Relaxed structures from a DFT study of AlH(CH3)I adsorbed on Al-terminated θ-CuAl2(001)

They can include metastable forms and reference structures, such as a clean host or a free molecule. Learned potentials proposed many of the starting structures, and made any amorphous part.

A slab (Al65CCu24H4I), relaxed in rev-vdW-DF2 with the first 48 atoms held:
95
Lattice="12.0884 0 0 0 12.0884 0 0 0 25" pbc="T T F"
Al 3.979 0.957 6
Al 10.023 0.957 6
Al 0.957 2.065 6
Al 7.001 2.065 6
Al 5.088 3.979 6
Al 11.132 3.979 6
Al 2.065 5.088 6
Al 8.11 5.088 6
Al 3.979 7.001 6
Al 10.023 7.001 6
Al 0.957 8.11 6
Al 7.001 8.11 6
Al 5.088 10.023 6
Al 11.132 10.023 6
Al 2.065 11.132 6
Al 8.11 11.132 6
Cu 0 0 7.218
Cu 6.044 0 7.218
Cu 3.022 3.022 7.218
Cu 9.066 3.022 7.218
Cu 0 6.044 7.218
Cu 6.044 6.044 7.218
Cu 3.022 9.066 7.218
Cu 9.066 9.066 7.218
Al 2.065 0.957 8.435
Al 8.11 0.957 8.435
Al 5.088 2.065 8.435
Al 11.132 2.065 8.435
Al 0.957 3.979 8.435
Al 7.001 3.979 8.435
Al 3.979 5.088 8.435
Al 10.023 5.088 8.435
Al 2.065 7.001 8.435
Al 8.11 7.001 8.435
Al 5.088 8.11 8.435
Al 11.132 8.11 8.435
Al 0.957 10.023 8.435
Al 7.001 10.023 8.435
Al 3.979 11.132 8.435
Al 10.023 11.132 8.435
Cu 0 0 9.653
Cu 6.044 0 9.653
Cu 3.022 3.022 9.653
Cu 9.066 3.022 9.653
Cu 0 6.044 9.653
Cu 6.044 6.044 9.653
Cu 3.022 9.066 9.653
Cu 9.066 9.066 9.653
Al 10.003 0.948 10.817
Al 4.026 1.003 10.847
Al 0.945 2.089 10.801
Al 11.133 3.964 10.81
Al 8.063 5.039 10.848
Al 2.083 5.095 10.812
Al 3.972 6.983 10.812
Al 9.986 6.957 10.799
Al 0.959 8.107 10.838
Al 6.977 8.121 10.801
Al 5.102 10.021 10.81
Al 11.146 10.008 10.813
Al 2.109 11.168 10.799
Al 8.118 11.152 10.817
Al 6.986 2.081 10.922
Al 5.101 3.965 10.922
Cu 0.017 0.003 12.113
Cu 6.074 0.021 12.141
Cu 3.035 3.042 12.123
Cu 9.045 2.992 12.142
Cu 6.024 6.03 12.124
Cu 12.085 6.041 12.125
Cu 9.063 9.049 12.113
Cu 3.025 9.069 12.125
Al 9.963 11.191 13.035
Al 2.076 0.94 13.09
Al 11.161 2.086 13.112
Al 0.938 3.956 13.111
Al 10.013 5.104 13.1
Al 2.181 6.885 13.06
Al 8.126 6.989 13.09
Al 5.11 8.128 13.112
Al 11.163 8.141 13.089
Al 0.925 9.992 13.089
Al 6.98 9.993 13.112
Al 3.962 11.141 13.1
Al 8.109 0.957 13.324
Al 4.039 5.027 13.337
Al 4.819 1.777 13.425
Al 7.289 4.247 13.427
H 4.447 4.621 14.908
Al 5.71 3.353 15.327
I 7.892 1.174 15.956
C 5.486 3.561 17.279
H 4.719 4.315 17.508
H 5.186 2.606 17.736
H 6.433 3.871 17.745

A slab (Al65CCu24H4I), relaxed in rev-vdW-DF2 with the first 48 atoms held:
95
Lattice="12.0884 0 0 0 12.0884 0 0 0 25" pbc="T T F"
Al 3.979 0.957 6
Al 10.023 0.957 6
Al 0.957 2.065 6
Al 7.001 2.065 6
Al 5.088 3.979 6
Al 11.132 3.979 6
Al 2.065 5.088 6
Al 8.11 5.088 6
Al 3.979 7.001 6
Al 10.023 7.001 6
Al 0.957 8.11 6
Al 7.001 8.11 6
Al 5.088 10.023 6
Al 11.132 10.023 6
Al 2.065 11.132 6
Al 8.11 11.132 6
Cu 0 0 7.218
Cu 6.044 0 7.218
Cu 3.022 3.022 7.218
Cu 9.066 3.022 7.218
Cu 0 6.044 7.218
Cu 6.044 6.044 7.218
Cu 3.022 9.066 7.218
Cu 9.066 9.066 7.218
Al 2.065 0.957 8.435
Al 8.11 0.957 8.435
Al 5.088 2.065 8.435
Al 11.132 2.065 8.435
Al 0.957 3.979 8.435
Al 7.001 3.979 8.435
Al 3.979 5.088 8.435
Al 10.023 5.088 8.435
Al 2.065 7.001 8.435
Al 8.11 7.001 8.435
Al 5.088 8.11 8.435
Al 11.132 8.11 8.435
Al 0.957 10.023 8.435
Al 7.001 10.023 8.435
Al 3.979 11.132 8.435
Al 10.023 11.132 8.435
Cu 0 0 9.653
Cu 6.044 0 9.653
Cu 3.022 3.022 9.653
Cu 9.066 3.022 9.653
Cu 0 6.044 9.653
Cu 6.044 6.044 9.653
Cu 3.022 9.066 9.653
Cu 9.066 9.066 9.653
Al 10.017 0.944 10.811
Al 3.976 0.95 10.816
Al 0.941 2.071 10.819
Al 7.001 2.068 10.826
Al 5.105 3.964 10.812
Al 11.144 3.965 10.814
Al 2.081 5.097 10.819
Al 8.135 5.112 10.814
Al 3.976 6.992 10.823
Al 10.033 7.007 10.826
Al 0.941 8.133 10.832
Al 7.011 8.123 10.82
Al 5.117 10.008 10.81
Al 8.136 11.148 10.807
Al 2.088 11.151 10.78
Al 11.141 10.024 10.875
Cu 6.059 0.002 12.124
Cu 3.02 3.024 12.125
Cu 9.066 3.039 12.118
Cu 0.022 6.027 12.106
Cu 6.066 6.05 12.121
Cu 3.043 9.062 12.119
Cu 9.104 9.094 12.13
Cu 12.08 12.07 12.144
Al 2.103 0.941 13.093
Al 8.192 0.905 13.066
Al 5.113 2.092 13.109
Al 11.122 2.065 13.129
Al 0.9 3.916 13.095
Al 6.964 3.946 13.091
Al 3.983 5.104 13.11
Al 10.011 5.131 13.105
Al 2.124 6.948 13.09
Al 8.159 6.999 13.115
Al 11.221 8.133 13.072
Al 5.154 8.15 13.101
Al 7.008 10.007 13.111
Al 3.981 11.166 13.084
Al 1.167 10.191 13.209
Al 10.028 11.136 13.271
H 1.257 10.177 14.957
Al 0.09 8.944 15.379
I 10.309 10.701 16.097
H 1.678 7.284 16.53
C 0.803 7.867 16.858
H 0.041 7.161 17.22
H 1.11 8.507 17.699

A slab (Al65CCu24H4I), relaxed in rev-vdW-DF2 with the first 48 atoms held:
95
Lattice="12.0884 0 0 0 12.0884 0 0 0 25" pbc="T T F"
Al 3.979 0.957 6
Al 10.023 0.957 6
Al 0.957 2.065 6
Al 7.001 2.065 6
Al 5.088 3.979 6
Al 11.132 3.979 6
Al 2.065 5.088 6
Al 8.11 5.088 6
Al 3.979 7.001 6
Al 10.023 7.001 6
Al 0.957 8.11 6
Al 7.001 8.11 6
Al 5.088 10.023 6
Al 11.132 10.023 6
Al 2.065 11.132 6
Al 8.11 11.132 6
Cu 0 0 7.218
Cu 6.044 0 7.218
Cu 3.022 3.022 7.218
Cu 9.066 3.022 7.218
Cu 0 6.044 7.218
Cu 6.044 6.044 7.218
Cu 3.022 9.066 7.218
Cu 9.066 9.066 7.218
Al 2.065 0.957 8.435
Al 8.11 0.957 8.435
Al 5.088 2.065 8.435
Al 11.132 2.065 8.435
Al 0.957 3.979 8.435
Al 7.001 3.979 8.435
Al 3.979 5.088 8.435
Al 10.023 5.088 8.435
Al 2.065 7.001 8.435
Al 8.11 7.001 8.435
Al 5.088 8.11 8.435
Al 11.132 8.11 8.435
Al 0.957 10.023 8.435
Al 7.001 10.023 8.435
Al 3.979 11.132 8.435
Al 10.023 11.132 8.435
Cu 0 0 9.653
Cu 6.044 0 9.653
Cu 3.022 3.022 9.653
Cu 9.066 3.022 9.653
Cu 0 6.044 9.653
Cu 6.044 6.044 9.653
Cu 3.022 9.066 9.653
Cu 9.066 9.066 9.653
Al 3.967 0.938 10.815
Al 10.013 0.932 10.804
Al 0.948 2.081 10.8
Al 6.988 2.071 10.817
Al 5.096 3.969 10.815
Al 11.152 3.981 10.836
Al 2.053 5.099 10.82
Al 8.119 5.127 10.761
Al 3.941 6.978 10.78
Al 6.971 8.124 10.79
Al 5.083 10.015 10.817
Al 11.158 10.003 10.777
Al 2.065 11.135 10.815
Al 8.119 11.137 10.822
Al 10.043 7.03 10.873
Al 0.944 8.093 10.877
Cu 0.005 0.011 12.1
Cu 3.05 3.012 12.11
Cu 9.066 2.979 12.111
Cu 6.006 6.037 12.099
Cu 2.997 9.073 12.122
Cu 9.031 9.069 12.118
Cu 6.045 12.081 12.132
Cu 12.063 6.07 12.285
Al 9.768 5.129 12.982
Al 3.879 5.159 13.035
Al 2.081 0.945 13.104
Al 8.182 0.864 13.085
Al 5.152 2.106 13.095
Al 11.182 2.097 13.071
Al 1.003 3.899 13.13
Al 6.992 3.972 13.091
Al 8.001 7.054 13.131
Al 5.067 8.107 13.088
Al 0.877 9.998 13.07
Al 6.923 9.966 13.088
Al 10.059 11.108 13.119
Al 3.931 11.172 13.101
Al 11.029 8.245 13.246
Al 2.111 7.074 13.278
Al 11.738 6.095 14.794
H 10.83 7.597 14.854
H 10.333 4.176 15.897
I 1.751 7.389 16.032
C 11.106 4.886 16.227
H 11.955 4.307 16.624
H 10.691 5.498 17.043

A slab (Al65CCu24H4I), relaxed in rev-vdW-DF2 with the first 48 atoms held:
95
Lattice="12.0884 0 0 0 12.0884 0 0 0 25" pbc="T T F"
Al 3.979 0.957 6
Al 10.023 0.957 6
Al 0.957 2.065 6
Al 7.001 2.065 6
Al 5.088 3.979 6
Al 11.132 3.979 6
Al 2.065 5.088 6
Al 8.11 5.088 6
Al 3.979 7.001 6
Al 10.023 7.001 6
Al 0.957 8.11 6
Al 7.001 8.11 6
Al 5.088 10.023 6
Al 11.132 10.023 6
Al 2.065 11.132 6
Al 8.11 11.132 6
Cu 0 0 7.218
Cu 6.044 0 7.218
Cu 3.022 3.022 7.218
Cu 9.066 3.022 7.218
Cu 0 6.044 7.218
Cu 6.044 6.044 7.218
Cu 3.022 9.066 7.218
Cu 9.066 9.066 7.218
Al 2.065 0.957 8.435
Al 8.11 0.957 8.435
Al 5.088 2.065 8.435
Al 11.132 2.065 8.435
Al 0.957 3.979 8.435
Al 7.001 3.979 8.435
Al 3.979 5.088 8.435
Al 10.023 5.088 8.435
Al 2.065 7.001 8.435
Al 8.11 7.001 8.435
Al 5.088 8.11 8.435
Al 11.132 8.11 8.435
Al 0.957 10.023 8.435
Al 7.001 10.023 8.435
Al 3.979 11.132 8.435
Al 10.023 11.132 8.435
Cu 0 0 9.653
Cu 6.044 0 9.653
Cu 3.022 3.022 9.653
Cu 9.066 3.022 9.653
Cu 0 6.044 9.653
Cu 6.044 6.044 9.653
Cu 3.022 9.066 9.653
Cu 9.066 9.066 9.653
Al 3.972 0.958 10.807
Al 10.016 0.955 10.823
Al 0.945 2.096 10.808
Al 6.984 2.084 10.811
Al 5.087 3.983 10.834
Al 11.147 3.986 10.82
Al 2.079 5.114 10.803
Al 8.125 5.108 10.813
Al 3.966 6.999 10.805
Al 10.02 7.001 10.818
Al 6.981 8.121 10.813
Al 5.09 10.008 10.82
Al 11.157 10.01 10.82
Al 8.121 11.149 10.822
Al 2.081 11.155 10.797
Al 0.959 8.111 10.872
Cu 0.003 0.019 12.125
Cu 9.072 3.038 12.121
Cu 3.028 3.054 12.122
Cu 6.05 6.043 12.123
Cu 0.021 6.074 12.126
Cu 2.989 9.079 12.146
Cu 9.039 9.095 12.115
Cu 6.05 12.087 12.121
Al 11.141 8.232 13.021
Al 2.109 0.972 13.079
Al 8.13 0.956 13.108
Al 5.106 2.082 13.113
Al 11.18 2.132 13.101
Al 6.964 3.937 13.096
Al 0.948 3.995 13.117
Al 10.008 5.132 13.104
Al 3.897 5.201 13.069
Al 8.147 6.983 13.099
Al 5.058 8.094 13.135
Al 6.914 9.958 13.089
Al 3.96 11.188 13.087
Al 9.978 11.193 13.099
Al 2.041 7.049 13.277
Al 1.066 10.203 13.251
H 1.672 7.39 14.957
Al 0.169 8.116 15.359
I 1.196 10.49 16.094
H 11.182 6.138 16.58
C 11.436 7.169 16.872
H 10.509 7.669 17.191
H 0.034 7.129 17.732

A slab (Al65CCu24H4I), relaxed in rev-vdW-DF2 with the first 48 atoms held:
95
Lattice="12.0884 0 0 0 12.0884 0 0 0 25" pbc="T T F"
Al 3.979 0.957 6
Al 10.023 0.957 6
Al 0.957 2.065 6
Al 7.001 2.065 6
Al 5.088 3.979 6
Al 11.132 3.979 6
Al 2.065 5.088 6
Al 8.11 5.088 6
Al 3.979 7.001 6
Al 10.023 7.001 6
Al 0.957 8.11 6
Al 7.001 8.11 6
Al 5.088 10.023 6
Al 11.132 10.023 6
Al 2.065 11.132 6
Al 8.11 11.132 6
Cu 0 0 7.218
Cu 6.044 0 7.218
Cu 3.022 3.022 7.218
Cu 9.066 3.022 7.218
Cu 0 6.044 7.218
Cu 6.044 6.044 7.218
Cu 3.022 9.066 7.218
Cu 9.066 9.066 7.218
Al 2.065 0.957 8.435
Al 8.11 0.957 8.435
Al 5.088 2.065 8.435
Al 11.132 2.065 8.435
Al 0.957 3.979 8.435
Al 7.001 3.979 8.435
Al 3.979 5.088 8.435
Al 10.023 5.088 8.435
Al 2.065 7.001 8.435
Al 8.11 7.001 8.435
Al 5.088 8.11 8.435
Al 11.132 8.11 8.435
Al 0.957 10.023 8.435
Al 7.001 10.023 8.435
Al 3.979 11.132 8.435
Al 10.023 11.132 8.435
Cu 0 0 9.653
Cu 6.044 0 9.653
Cu 3.022 3.022 9.653
Cu 9.066 3.022 9.653
Cu 0 6.044 9.653
Cu 6.044 6.044 9.653
Cu 3.022 9.066 9.653
Cu 9.066 9.066 9.653
Al 3.971 0.941 10.805
Al 10.027 0.938 10.825
Al 0.956 2.082 10.821
Al 6.987 2.082 10.817
Al 5.079 3.991 10.844
Al 11.145 3.975 10.822
Al 2.071 5.124 10.789
Al 8.103 5.104 10.817
Al 3.957 7.021 10.846
Al 10.006 7.003 10.825
Al 6.99 8.11 10.791
Al 5.106 9.991 10.793
Al 11.156 10.005 10.779
Al 2.075 11.128 10.83
Al 8.128 11.127 10.829
Al 0.97 8.104 10.861
Cu 3.027 3.045 12.13
Cu 9.072 3.016 12.129
Cu 12.047 6.062 12.106
Cu 3.02 9.065 12.108
Cu 9.075 9.057 12.126
Cu 0.043 12.085 12.143
Cu 6.077 12.073 12.124
Cu 5.987 6.065 12.158
Al 3.783 5.241 13.048
Al 6.898 9.877 13.033
Al 2.158 0.931 13.085
Al 8.21 0.873 13.078
Al 5.124 2.078 13.103
Al 11.207 2.131 13.087
Al 0.954 4.026 13.123
Al 6.968 3.951 13.105
Al 9.94 5.149 13.091
Al 8.07 7.004 13.132
Al 11.241 8.249 13.063
Al 4.001 11.137 13.094
Al 10.081 11.099 13.137
Al 4.969 8.08 13.336
Al 1.08 10.117 13.304
Al 1.852 7.106 13.357
H 1.534 10.149 14.994
Al 1.593 8.466 15.534
I 4.314 8.377 16.075
H 11.614 8.506 17.057
C 0.606 8.383 17.231
H 0.76 7.411 17.724
H 0.931 9.172 17.925
